Relaxed surfaces of Bi6WO12 (R-3)

Miller indices refer to the conventional cell with roughly a = 10.4 Å, c = 9.5 Å. A slab's termination, or an adsorbate's site, needn't be the most stable one. Unless it was free, the lattice is the bulk crystal's, which may come from another functional.

A (14-50) slab (36 Bi, 72 O and 6 W atoms), relaxed in r2SCAN+rVV10:
114
Lattice="9.3246 0 0 -3.1082 15.8233 0 0 0 28.5062" pbc="T T F"
Bi 3.349 1.039 7.558
Bi 3.157 14.704 7.6
O 5.784 0.888 7.825
O 0.624 14.856 7.821
O 5.171 15.095 8.247
O 1.317 0.726 8.306
O 3.704 1.927 9.394
Bi 3.022 4.478 9.414
Bi 0.166 6.669 9.444
O 2.699 13.911 9.446
Bi 6.339 2.295 9.459
Bi 0.17 13.561 9.509
W -2.981 15.805 9.488
O 8.359 1.552 9.672
O 0.593 4.662 9.669
O 2.598 6.545 9.741
O -1.875 14.239 9.656
O 5.093 4.806 10.051
O 7.483 6.303 10.187
O 5.26 14.889 10.953
O 1.088 0.78 11.053
O 5.856 1.033 11.062
O 0.61 14.87 11.07
O 2.675 3.683 11.32
O 7.248 3.866 11.297
W 6.208 5.61 11.335
O 0.546 7.573 11.285
Bi 3.082 7.924 11.312
Bi -0.273 10.149 11.343
Bi 6.153 12.484 11.262
Bi 0.064 3.316 11.355
O 5.154 7.149 11.415
Bi 3.143 14.68 11.436
Bi 3.202 1.17 11.467
O -0.485 12.27 11.588
O 6.742 10.394 11.671
O 1.836 10.505 12.02
O 4.115 12.198 12.034
O 5.19 4.73 12.779
O 7.272 6.266 12.875
O 0.569 4.728 12.981
O 2.725 6.688 12.967
O 4.127 9.682 13.146
O 6.662 13.227 13.148
Bi 6.323 2.303 13.243
Bi 6.23 9.015 13.235
O -0.58 9.355 13.236
Bi 0.017 0.024 13.271
Bi 3.069 4.516 13.327
Bi 0.022 6.772 13.346
W 3.004 11.271 13.255
Bi -0.125 13.581 13.273
O 1.954 12.869 13.405
O 6.775 0.177 13.594
O 8.889 2.142 13.561
O 2.137 0.484 13.738
O 4.184 2.06 13.79
O 2.032 10.373 14.716
O 4.079 11.949 14.768
O 6.652 10.291 14.946
O -0.558 12.256 14.912
O 1.155 15.387 15.101
Bi 6.194 5.661 15.161
Bi 3.147 7.917 15.179
Bi 6.2 12.409 15.235
Bi 3.233 14.675 15.233
W 3.213 1.162 15.251
O 6.797 3.078 15.27
Bi -0.013 3.418 15.271
Bi -0.106 10.13 15.263
O 2.09 2.751 15.361
O 5.771 15.029 15.358
O 3.491 5.744 15.54
O 5.647 7.704 15.525
O -1.055 6.167 15.631
O 1.026 7.703 15.727
O 2.102 0.235 16.472
O 4.38 1.928 16.486
O 8.799 2.038 16.835
O 6.701 0.163 16.918
Bi 3.014 11.263 17.039
O 1.062 5.284 17.091
Bi -0.035 13.576 17.07
Bi 6.489 2.284 17.164
Bi 3.134 4.509 17.195
O 5.67 4.86 17.221
W 0.008 6.823 17.171
O -1.032 8.566 17.209
O 3.542 8.749 17.186
Bi 6.152 9.117 17.151
Bi -3.045 15.772 17.245
O 0.36 11.4 17.444
O 2.498 13.386 17.436
O 5.128 11.652 17.453
O -2.152 13.367 17.554
O 8.058 6.13 18.319
O 1.123 7.626 18.455
O 3.619 5.887 18.765
O 5.624 7.77 18.838
O 7.182 10.88 18.834
O 4.983 14.017 18.851
Bi -0.123 10.137 19.048
W 6.089 12.451 19.018
Bi 2.938 14.695 18.997
Bi 6.05 5.764 19.062
Bi 3.195 7.955 19.092
O 2.513 10.505 19.112
O 0.409 14.345 19.06
O 4.9 11.707 20.2
O -2.063 13.161 20.26
O 0.433 11.544 20.681
O 2.484 13.4 20.685
Bi 2.868 11.394 20.948
Bi -0.048 13.552 20.906

A (10-10) slab (24 Bi, 48 O and 4 W atoms), relaxed in r2SCAN+rVV10:
76
Lattice="9.3246 0 0 0 10.3588 0 0 0 28.0359" pbc="T T F"
Bi 6.242 4.417 7.58
O 3.707 4.533 7.832
Bi 3.286 6.546 7.943
O 5.772 6.354 8.167
O 8.258 4.657 8.282
O 1.275 6.112 8.617
Bi 3.25 2.945 9.248
O 5.778 3.294 9.245
O 1.214 3.588 9.517
W 0.085 5.147 9.647
O 3.685 7.065 9.908
Bi 6.271 7.413 10.017
O 8.307 6.654 10.085
Bi 2.852 9.582 10.412
Bi 9.27 1.52 10.778
O 0.56 9.764 10.759
O 8.351 3.983 10.909
O 2.647 1.262 11.049
O 3.691 3.928 11.038
O 4.959 9.829 11.132
Bi 6.237 3.66 11.343
O 1.063 5.656 11.323
O 5.839 5.885 11.388
O 7.236 1.136 11.49
Bi 3.173 5.942 11.813
Bi 0.034 8.111 12.066
O 2.576 8.424 12.134
O 7.225 8.808 12.074
W 6.107 10.341 12.502
O 0.469 1.881 12.767
O 5.086 1.556 12.923
Bi 2.991 2.238 12.948
Bi 0.021 4.471 13.369
O 6.726 4.563 13.718
Bi 6.336 6.682 13.754
O 5.098 9.243 13.763
O 2.13 4.85 13.911
O 0.495 9.092 13.985
O 7.195 0.33 14.125
O 8.83 6.446 14.051
O 2.599 0.616 14.318
O 4.227 6.296 14.273
Bi 2.989 8.857 14.281
Bi 9.304 0.708 14.667
Bi 6.334 2.942 15.088
O 4.239 3.623 15.113
O 8.856 3.299 15.269
W 3.218 5.197 15.534
O 6.749 7.114 15.902
O 2.099 6.73 15.962
Bi 9.291 7.427 15.97
Bi 6.151 9.596 16.223
O 2.089 4.044 16.546
O 3.485 9.653 16.648
Bi 3.088 1.519 16.693
O 8.262 9.882 16.712
O 4.365 5.709 16.904
O 5.634 1.252 16.997
O 6.678 3.918 16.986
O 0.974 1.196 17.127
Bi 0.055 3.66 17.258
O 8.764 5.774 17.277
Bi 6.473 5.956 17.624
Bi 3.054 8.125 18.019
O 1.017 8.884 17.951
O 5.64 8.473 18.128
W 9.239 0.032 18.389
O 8.111 1.591 18.519
O 3.547 1.885 18.791
Bi 6.074 2.234 18.788
O 8.05 9.426 19.419
O 1.066 0.523 19.754
O 3.553 9.184 19.869
Bi 6.039 8.992 20.093
O 5.617 0.646 20.204
Bi 3.082 0.762 20.456

A (11-20) slab (12 Bi, 24 O and 2 W atoms), relaxed in r2SCAN+rVV10 with the first 18 atoms held:
38
Lattice="6.7401 0 0 -2.4401 8.274 0 0 0 24.4234" pbc="T T F"
O 1.858 0.258 10.068
O 4.241 4.235 10.255
Bi 3.389 1.832 10.381
O 6.219 1.494 10.724
O 1.346 5.74 10.873
Bi -0.072 3.631 11.116
O 4.135 7.136 11.17
O 1.982 3.039 11.506
Bi 3.206 5.249 11.874
Bi -0.126 7.162 12.549
O 3.538 1.098 12.917
Bi 5.592 0.506 13.308
O -1.055 5.275 13.254
O 1.734 6.671 13.55
O -0.699 2.643 13.7
Bi 2.131 2.304 14.043
O -1.161 8.176 14.169
O 3.662 3.879 14.355
Bi 1.107 3.016 7.491
O 2.266 5.238 7.839
O 0.235 1.171 8.137
Bi 4.275 4.67 8.178
O 2.913 2.596 8.397
O -1.985 6.73 8.598
Bi 0.958 6.534 8.916
O 0.026 4.008 8.973
O 2.416 8.052 9.249
W -0.001 0.01 9.585
W 5.521 4.127 14.839
O 0.664 4.359 15.175
O 5.494 0.129 15.451
Bi 2.122 5.877 15.507
O -1.675 5.681 15.825
O 2.607 1.541 16.026
Bi -1.195 7.741 16.245
O 5.285 2.966 16.287
O 0.814 7.173 16.585
Bi 4.413 1.121 16.933

A (0001) slab (24 Bi, 48 O and 4 W atoms), relaxed in r2SCAN+rVV10:
76
Lattice="10.3588 0 0 5.1794 8.971 0 0 0 26.2354" pbc="T T F"
O 1.522 0.486 7.317
O 9.177 1.075 7.317
O 4.84 7.41 7.317
O 11.617 4.484 7.976
O 8.434 5.639 7.976
O 11.026 7.819 7.976
W 0 0 8.128
Bi 9.514 3.869 8.183
Bi 12.61 6.305 8.183
Bi 8.952 7.768 8.183
Bi 7.027 0.975 8.533
Bi 2.51 2.398 8.533
Bi 6.001 5.598 8.533
O 3.98 0.886 9.135
O 7.602 3.004 9.135
O 3.957 5.082 9.135
O 11.034 1.574 9.457
O 6.205 7.599 9.457
O 13.838 8.768 9.457
O 9.688 4.413 10.312
O 12.052 6.184 10.312
O 9.337 7.345 10.312
O 6.41 0.986 10.61
O 2.828 2.927 10.61
O 6.3 5.059 10.61
Bi 4.386 0.484 11.209
Bi 7.746 3.556 11.209
Bi 3.406 4.93 11.209
Bi 11.145 2.158 11.607
W 10.359 5.981 11.566
Bi 6.656 7.211 11.607
Bi 13.276 8.572 11.607
O 1.877 0.391 11.95
O 9.081 1.43 11.95
O 4.58 7.15 11.95
O 11.549 4.941 12.464
O 8.864 5.47 12.464
O 10.664 7.531 12.464
O 4.874 1.44 13.772
O 6.674 3.501 13.772
O 3.99 4.03 13.772
O 10.959 1.821 14.286
O 6.457 7.541 14.286
O 13.661 8.58 14.286
Bi 2.262 0.399 14.629
Bi 8.883 1.76 14.629
Bi 4.393 6.813 14.629
W 5.179 2.99 14.669
Bi 12.132 4.041 15.027
Bi 7.792 5.415 15.027
Bi 11.152 8.487 15.027
O 9.238 3.912 15.625
O 12.71 6.044 15.625
O 9.128 7.985 15.625
O 6.202 1.626 15.924
O 3.486 2.787 15.924
O 5.85 4.558 15.924
O 1.701 0.203 16.778
O 9.333 1.372 16.778
O 4.504 7.397 16.778
O 11.582 3.889 17.101
O 7.936 5.967 17.101
O 11.559 8.085 17.101
Bi 9.538 3.373 17.702
Bi 13.028 6.573 17.702
Bi 8.511 7.996 17.702
W 0 0 18.108
Bi 6.586 1.203 18.053
Bi 2.928 2.666 18.053
Bi 6.024 5.102 18.053
O 4.513 1.152 18.26
O 7.105 3.332 18.26
O 3.921 4.487 18.26
O 10.699 1.561 18.919
O 6.362 7.896 18.919
O 14.016 8.485 18.919

A (10-11) slab (12 Bi, 24 O and 2 W atoms), relaxed in r2SCAN+rVV10:
38
Lattice="6.7401 0 0 -1.22 6.6288 0 0 0 28.7436" pbc="T T F"
Bi 4.056 4.39 7.522
O 2.1 4.901 7.75
O 3.947 2.487 8.224
Bi 0.868 4.701 9.431
O 4.651 5.13 9.383
O 1.279 2.721 9.912
Bi 3.183 1.726 10.027
O 2.301 5.344 10.836
O 5.525 0.451 11.22
W 4.239 5.227 11.241
O 4.043 3.216 11.26
O -0.692 4.995 11.682
Bi -0.116 2.177 12.052
O 1.737 1.106 12.251
O 3.693 5.163 13.08
Bi 0.961 5.77 13.116
Bi 3.156 2.604 13.758
O 5.653 1.565 13.933
O 1.127 3.298 13.98
O 2.948 0.669 14.81
O -0.487 5.564 14.763
Bi 4.225 6.258 14.986
Bi -0.321 3.093 15.627
O 3.687 3.699 15.664
O 0.123 1.127 16.492
Bi 1.976 0.056 16.691
O 1.332 3.867 17.062
O 3.075 1.782 17.524
W 3.141 3.636 17.503
O 3.337 5.646 17.484
O 5.079 3.518 17.908
Bi 5.417 0.507 18.717
O -0.639 6.142 18.832
Bi -0.228 4.162 19.312
O 2.729 3.732 19.361
O 3.433 6.376 20.519
O 5.28 3.961 20.993
Bi 3.325 4.473 21.221

A (11-20) slab (18 Bi, 36 O and 3 W atoms), relaxed in r2SCAN+rVV10 with the first 23 atoms held:
57
Lattice="6.7401 0 0 -2.4401 8.274 0 0 0 29.6028" pbc="T T F"
O 1.982 3.039 11.506
Bi 3.206 5.249 11.874
Bi -0.126 7.162 12.549
O 3.538 1.098 12.917
Bi 5.592 0.506 13.308
O -1.055 5.275 13.254
O 1.734 6.671 13.55
O -0.699 2.643 13.7
Bi 2.131 2.304 14.043
O -1.161 8.176 14.169
O 3.662 3.879 14.355
W -1.22 4.137 14.801
O 0.638 4.395 15.248
O 5.461 0.098 15.434
Bi 2.169 5.969 15.56
O 4.999 5.631 15.903
O 2.566 1.603 16.053
O 5.355 2.999 16.349
Bi -1.292 7.768 16.295
O 0.762 7.176 16.685
Bi 4.426 1.112 17.053
Bi 1.094 3.025 17.729
O 2.318 5.235 18.097
Bi 1.128 3.006 7.524
O 2.278 5.201 7.828
Bi 4.291 4.637 8.186
O 0.308 1.162 8.266
O 2.948 2.566 8.396
O -1.973 6.703 8.687
Bi 0.971 6.524 8.896
O 0.031 3.982 8.999
O 2.459 8.032 9.292
W -2.42 8.245 9.667
O 1.916 0.175 10.172
O 4.242 4.239 10.237
Bi 3.394 1.777 10.393
O 6.238 1.46 10.842
O 1.349 5.762 10.812
Bi -0.073 3.572 11.151
O 4.161 7.145 11.291
O 0.139 1.129 18.311
Bi 4.373 4.702 18.451
O 2.951 2.511 18.791
O -1.937 6.814 18.761
Bi 0.907 6.497 19.21
O 0.058 4.035 19.365
O 2.384 8.099 19.431
W 6.72 0.029 19.936
O 1.841 0.242 20.311
O 4.269 4.292 20.604
Bi 3.329 1.75 20.707
O 6.273 1.571 20.915
O 1.352 5.708 21.207
O 3.992 7.112 21.336
Bi 0.009 3.637 21.417
O 2.023 3.073 21.775
Bi 3.172 5.268 22.079

A (14-50) slab (54 Bi, 108 O and 9 W atoms), relaxed in r2SCAN+rVV10 with the first 57 atoms held:
171
Lattice="9.3246 0 0 -3.1082 15.8233 0 0 0 34.3791" pbc="T T F"
O 2.023 10.438 14.613
O 4.194 12.03 14.692
O 6.719 10.348 14.938
O -0.502 12.266 14.932
W 3.108 1.13 15.232
O 6.719 3.048 15.227
Bi -0.081 3.422 15.223
Bi 6.136 5.628 15.209
Bi 3.189 7.92 15.201
Bi 3.189 14.662 15.241
O 5.714 15.036 15.237
O 1.085 15.362 15.153
O 2.023 2.722 15.311
Bi -0.081 10.164 15.263
Bi 6.297 12.456 15.254
O 3.611 5.818 15.532
O 5.714 7.736 15.526
O -1.085 6.054 15.772
O 1.085 7.646 15.851
O 2.023 0.266 16.571
O 4.194 1.857 16.65
O 6.719 0.176 16.895
O 8.822 2.094 16.89
O 1.085 5.19 17.11
Bi 6.297 2.284 17.212
Bi 3.189 4.49 17.198
O 5.714 4.864 17.195
W 0 6.781 17.19
O 3.611 8.699 17.184
Bi 6.136 9.073 17.181
Bi 3.027 11.279 17.167
Bi 0.081 13.571 17.158
Bi 6.136 15.815 17.221
O -1.085 8.373 17.269
O 0.502 11.469 17.489
O 2.606 13.387 17.484
O 5.131 11.705 17.729
O -2.023 13.297 17.808
O -1.085 5.917 18.528
O 1.085 7.509 18.607
O 5.714 7.745 18.848
O 3.611 5.827 18.853
Bi 3.027 1.107 19.125
Bi 0.081 3.399 19.116
O -2.023 10.841 19.068
W 6.216 12.433 19.147
O 0.502 14.35 19.142
Bi 3.027 14.724 19.138
Bi 6.136 5.643 19.179
Bi 3.189 7.935 19.17
Bi 0.081 10.141 19.156
O 2.606 10.515 19.153
O 5.131 14.024 19.226
O 0.502 1.297 19.447
O 2.606 3.215 19.441
O 5.131 1.533 19.687
O 7.302 3.125 19.766
Bi 3.314 1.041 7.52
Bi 3.141 14.724 7.548
O 5.756 0.905 7.789
O 0.601 14.859 7.775
O 1.274 0.724 8.211
O 5.133 15.136 8.217
O 3.636 1.912 9.375
Bi 6.37 2.28 9.424
Bi 3.034 4.496 9.42
O 2.663 13.896 9.379
W -2.968 15.791 9.446
Bi 0.146 6.666 9.455
Bi 0.187 13.556 9.461
O -1.873 14.243 9.572
O 8.375 1.576 9.676
O 0.591 4.663 9.676
O 2.6 6.558 9.752
O 5.092 4.822 10.049
O 7.455 6.288 10.127
O 5.273 14.875 10.9
O 1.132 0.783 10.964
O 5.821 0.992 10.97
O 0.587 14.865 11.032
Bi 0.069 3.287 11.33
O 2.689 3.685 11.324
O 7.263 3.868 11.285
W 6.233 5.592 11.337
O 0.496 7.544 11.317
Bi 3.143 7.911 11.315
Bi 6.198 12.463 11.292
Bi 3.231 1.16 11.391
Bi -0.171 10.182 11.359
Bi 3.155 14.643 11.383
O 5.179 7.154 11.451
O -0.438 12.287 11.6
O 6.793 10.394 11.674
O 1.933 10.562 11.949
O 4.146 12.239 11.96
O 5.195 4.711 12.765
O 7.323 6.252 12.825
O 2.694 6.66 12.933
O 0.571 4.706 12.995
O 4.198 9.73 13.139
Bi 6.299 2.282 13.248
Bi 6.281 9.038 13.249
O 6.702 13.205 13.206
Bi 6.153 15.81 13.237
Bi 3.077 4.518 13.327
Bi 0.051 6.75 13.319
O -0.494 9.401 13.263
W 3.072 11.303 13.252
Bi -0.06 13.601 13.282
O 2.021 12.924 13.375
O 6.716 0.134 13.548
O 8.819 2.113 13.54
O 2.061 0.408 13.799
O 4.171 2.031 13.901
O 5.154 11.531 20.478
O -2.061 13.155 20.581
O 0.505 11.449 20.839
O 2.608 13.429 20.831
O 7.304 0.639 21.004
W 6.253 2.26 21.127
O 0.494 4.162 21.116
Bi 3.044 4.525 21.131
Bi -0.051 6.813 21.06
Bi 6.248 9.045 21.053
Bi 3.025 11.281 21.131
Bi 0.064 13.576 21.142
Bi -3.048 15.785 21.098
O 2.623 0.358 21.173
O 5.126 3.833 21.24
O 6.63 6.903 21.446
O -0.571 8.857 21.384
O 2.002 7.31 21.554
O 4.129 8.852 21.614
O 5.179 1.324 22.419
O 7.392 3.001 22.431
O 2.531 3.169 22.705
O 0.438 1.276 22.78
O 4.146 6.408 22.928
Bi 0.171 3.381 23.02
W 3.092 7.971 23.042
Bi -0.069 10.276 23.05
Bi 6.093 12.403 22.988
Bi 3.062 14.743 22.996
Bi 3.127 1.1 23.087
Bi 6.181 5.652 23.064
O -0.496 6.019 23.062
O 2.061 9.695 23.094
O 6.636 9.878 23.055
O 5.63 14.522 23.348
O 3.503 12.571 23.41
O -1.132 12.78 23.415
O 0.943 14.511 23.479
O 1.869 7.275 24.252
O 4.232 8.741 24.331
O 6.725 7.005 24.627
O -0.591 8.899 24.703
O 0.949 11.987 24.703
O -1.235 15.143 24.807
Bi 9.138 0.007 24.918
Bi -0.146 6.897 24.925
W -0.14 13.595 24.934
Bi 6.291 9.067 24.959
Bi 2.955 11.283 24.955
O 5.688 11.651 25.004
O 3.553 15.49 25
O -1.274 12.839 26.168
O 1.083 14.25 26.162
O 3.568 12.658 26.59
O 5.616 14.527 26.604
Bi 3.076 14.662 26.831
Bi 6.011 12.522 26.859

A (10-10) slab (36 Bi, 72 O and 6 W atoms), relaxed in r2SCAN+rVV10 with the first 42 atoms held:
114
Lattice="9.3246 0 0 0 10.3588 0 0 0 34.0166" pbc="T T F"
O 2.023 4.733 13.983
O 0.502 9.107 13.976
O 7.302 0.446 14.053
O 8.822 6.431 14.06
O 2.606 0.633 14.333
Bi 3.027 8.865 14.261
O 4.194 6.281 14.362
Bi 0.081 0.759 14.685
Bi 6.297 2.927 15.089
O 4.194 3.632 15.135
O 8.822 3.295 15.156
W 3.108 5.179 15.513
O 2.023 6.727 15.892
O 6.719 7.063 15.87
Bi 9.244 7.431 15.937
Bi 6.136 9.6 16.341
O 2.023 4.078 16.664
O 3.611 9.726 16.693
Bi 3.189 1.493 16.765
O 6.719 3.928 16.966
O 4.194 5.626 17.043
O 8.239 9.913 16.974
O 5.714 1.251 17.05
Bi 9.244 3.686 17.251
O 8.822 5.812 17.323
O 1.085 1.102 17.352
Bi 6.297 5.938 17.676
Bi 3.189 8.107 18.079
O 5.714 8.475 18.146
O 1.085 8.811 18.125
W 0 0 18.503
O 8.239 1.548 18.882
O 3.611 1.884 18.861
Bi 6.136 2.252 18.928
Bi 3.027 4.421 19.331
O 0.502 4.547 19.684
O 8.239 9.257 19.655
Bi 0.081 6.673 19.756
O 1.085 0.446 20.033
O 5.131 4.733 19.964
O 2.606 6.431 20.041
O 3.611 9.107 19.957
Bi 6.221 4.444 7.538
O 3.684 4.541 7.793
Bi 3.254 6.551 7.915
O 8.224 4.701 8.244
O 5.743 6.373 8.151
O 1.236 6.114 8.529
Bi 3.244 2.943 9.198
O 5.752 3.29 9.186
O 1.201 3.591 9.436
W 0.087 5.14 9.602
O 3.618 7.05 9.897
Bi 6.303 7.401 9.998
O 8.317 6.664 10.089
Bi 2.924 9.612 10.429
Bi 9.292 1.499 10.799
O 8.345 3.969 10.84
O 0.585 9.762 10.769
O 3.671 3.933 10.984
O 2.663 1.28 11.063
O 5.002 9.854 11.14
O 1.095 5.656 11.239
Bi 6.233 3.647 11.282
O 5.802 5.857 11.309
O 7.238 1.152 11.416
Bi 3.186 5.937 11.734
Bi 0.048 8.117 12.061
O 2.631 8.44 12.143
O 7.266 8.826 12.09
W 6.167 0.004 12.525
O 0.483 1.867 12.81
O 5.119 1.581 12.93
Bi 3.035 2.255 12.965
Bi 9.255 4.44 13.339
O 6.688 4.55 13.692
Bi 6.307 6.673 13.791
O 5.141 9.287 13.772
O 7.292 6.251 20.245
Bi 6.126 8.865 20.226
O 5.745 0.629 20.325
Bi 3.178 0.739 20.677
Bi 0.073 2.925 21.052
O 7.313 3.598 21.086
O 2.625 3.313 21.206
W 6.266 5.175 21.492
O 5.167 6.712 21.927
O 0.478 7.098 21.874
Bi 3.06 7.421 21.955
Bi 9.247 9.601 22.283
O 5.195 4.027 22.601
Bi 6.2 1.533 22.735
O 6.631 9.681 22.708
O 2.013 9.882 22.778
O 7.43 5.684 22.877
O 8.761 1.246 23.032
O 0.446 3.9 22.954
O 4.088 1.211 23.177
Bi 3.141 3.68 23.218
O 2.523 5.776 23.248
Bi 0.185 5.926 23.588
O 4.116 8.874 23.928
Bi 6.13 8.137 24.019
O 8.814 8.489 24.119
W 3.021 0.04 24.414
O 1.907 1.588 24.58
O 6.681 1.889 24.831
Bi 9.189 2.236 24.818
O 1.873 9.424 25.488
O 4.208 0.478 25.773
O 6.69 9.165 25.866
Bi 9.179 8.987 26.102
O 8.749 0.639 26.223
Bi 6.212 0.735 26.478
